Relaxed point defects in Te2Ta2O11 (C2/c)

Each is one defect in a periodic cell, named by the atoms that it adds and removes. Nearby atoms may have rearranged, and its site needn't be the most stable one. Unless it was free, the lattice is the bulk crystal's, which may come from another functional.

One O vacancy (O87Ta16Te16), relaxed in r2SCANh:
119
Lattice="2.5391 0 -10.3316 -1.2695 -9.7831 5.1658 -12.5561 2.4458 -5.1683" pbc="T T T"
O -9.486 -0.349 -12.193
O -10.958 -3.003 -11.652
O -10.951 1.865 -11.671
O -4.715 0.367 -11.289
Te -9.265 -3.685 -11.095
Te -9.265 1.18 -11.066
O -5.988 -2.118 -10.921
O 0.326 -0.349 -10.727
O -7.556 -4.313 -10.548
O -7.551 0.565 -10.529
O -9.033 -2.158 -9.942
Ta -5.926 -3.703 -9.788
Ta -5.912 1.187 -9.788
O -2.748 -0.36 -9.74
O -10.121 -4.564 -9.638
O -10.131 0.288 -9.618
O -4.012 -2.853 -9.375
O -5.383 -5.304 -8.709
O -5.362 -0.41 -8.709
Te -9.974 -6.135 -8.515
O 0.749 -2.148 -8.464
Te -9.901 -1.246 -8.499
O -6.624 -7.704 -8.341
Ta -3.461 -6.154 -8.293
O -6.626 -2.812 -8.339
Ta -3.453 -1.259 -8.303
O -0.34 -4.604 -8.15
O -0.318 0.27 -8.117
O -8.251 -5.549 -7.969
O -8.196 -0.615 -7.956
O -1.82 -6.758 -7.545
O -1.821 -1.88 -7.54
O -9.695 -7.688 -7.352
O -9.681 -2.767 -7.353
Ta -6.595 -6.115 -7.218
O -3.398 -4.568 -7.168
Ta -6.559 -1.231 -7.202
O -3.386 0.319 -7.161
Te -0.102 -6.132 -7.018
O -10.78 -5.222 -7.001
Te -0.114 -1.264 -6.992
O -10.763 -0.337 -7.046
O -4.645 -6.977 -6.791
O -4.646 -2.081 -6.792
O -12.247 1.866 -6.417
O -6.011 -4.531 -6.132
O -5.999 0.365 -6.127
O 0.133 -7.668 -5.914
Te -10.546 -3.688 -5.901
O 0.116 -2.784 -5.874
Te -10.527 1.182 -5.926
O -7.259 -7.019 -5.762
O -7.256 -2.123 -5.756
Ta -4.057 -8.556 -5.71
Ta -4.092 -3.678 -5.719
O -0.967 -5.214 -5.567
O -0.966 -0.325 -5.553
O -8.83 -4.312 -5.373
O -8.82 0.561 -5.381
O -2.4 -7.987 -4.951
O -2.453 -3.064 -4.967
O -10.314 -7.065 -4.772
O -10.306 -2.158 -4.769
O -4.021 -5.259 -4.583
Ta -7.197 -3.704 -4.617
O -4.024 -0.365 -4.577
Ta -7.19 1.185 -4.619
O -11.389 0.297 -4.453
Te -0.685 -8.574 -4.407
O -11.39 -4.594 -4.439
Te -0.747 -3.691 -4.421
O -5.266 -7.745 -4.209
O -5.28 -2.856 -4.21
O -12.87 -6.806 -3.878
O 0.954 -4.362 -3.876
O -12.869 -1.904 -3.876
O -6.634 -5.299 -3.543
O -6.63 -0.407 -3.543
O -0.521 -7.009 -3.283
Te -11.171 -6.127 -3.331
O -0.515 -2.158 -3.303
Te -11.169 -1.229 -3.327
O -7.878 -7.703 -3.175
O -7.887 -2.805 -3.171
Ta -4.721 -6.147 -3.133
Ta -4.723 -1.261 -3.135
O -1.614 -4.605 -2.978
O -1.598 0.273 -2.98
O -9.457 -5.512 -2.794
O -9.457 -0.608 -2.79
O -3.089 -6.759 -2.373
O -3.087 -1.881 -2.384
O -10.947 -7.664 -2.202
O -10.93 -2.762 -2.197
Ta -7.826 -6.123 -2.035
O -4.658 -4.566 -1.997
Ta -7.823 -1.223 -2.03
O -4.649 0.318 -1.99
O -12.021 -5.222 -1.876
Te -1.374 -1.265 -1.851
Te -1.382 -6.13 -1.824
O -5.911 -6.971 -1.625
O -5.913 -2.08 -1.624
O 0.311 -5.448 -1.269
O -7.271 -4.526 -0.961
O -1.163 -7.667 -0.712
O -1.156 -2.792 -0.724
Ta -5.355 -8.568 -0.552
O -8.529 -7.019 -0.593
Ta -5.355 -3.678 -0.547
O -2.252 -5.207 -0.389
O -3.724 -7.957 0.208
O -3.723 -3.055 0.207
O -11.591 -7.071 0.363
O -5.302 -5.256 0.589
Te -2.012 -8.573 0.744
Te -2.01 -3.675 0.742
O -6.552 -7.748 0.955
O -1.794 -7.041 1.854
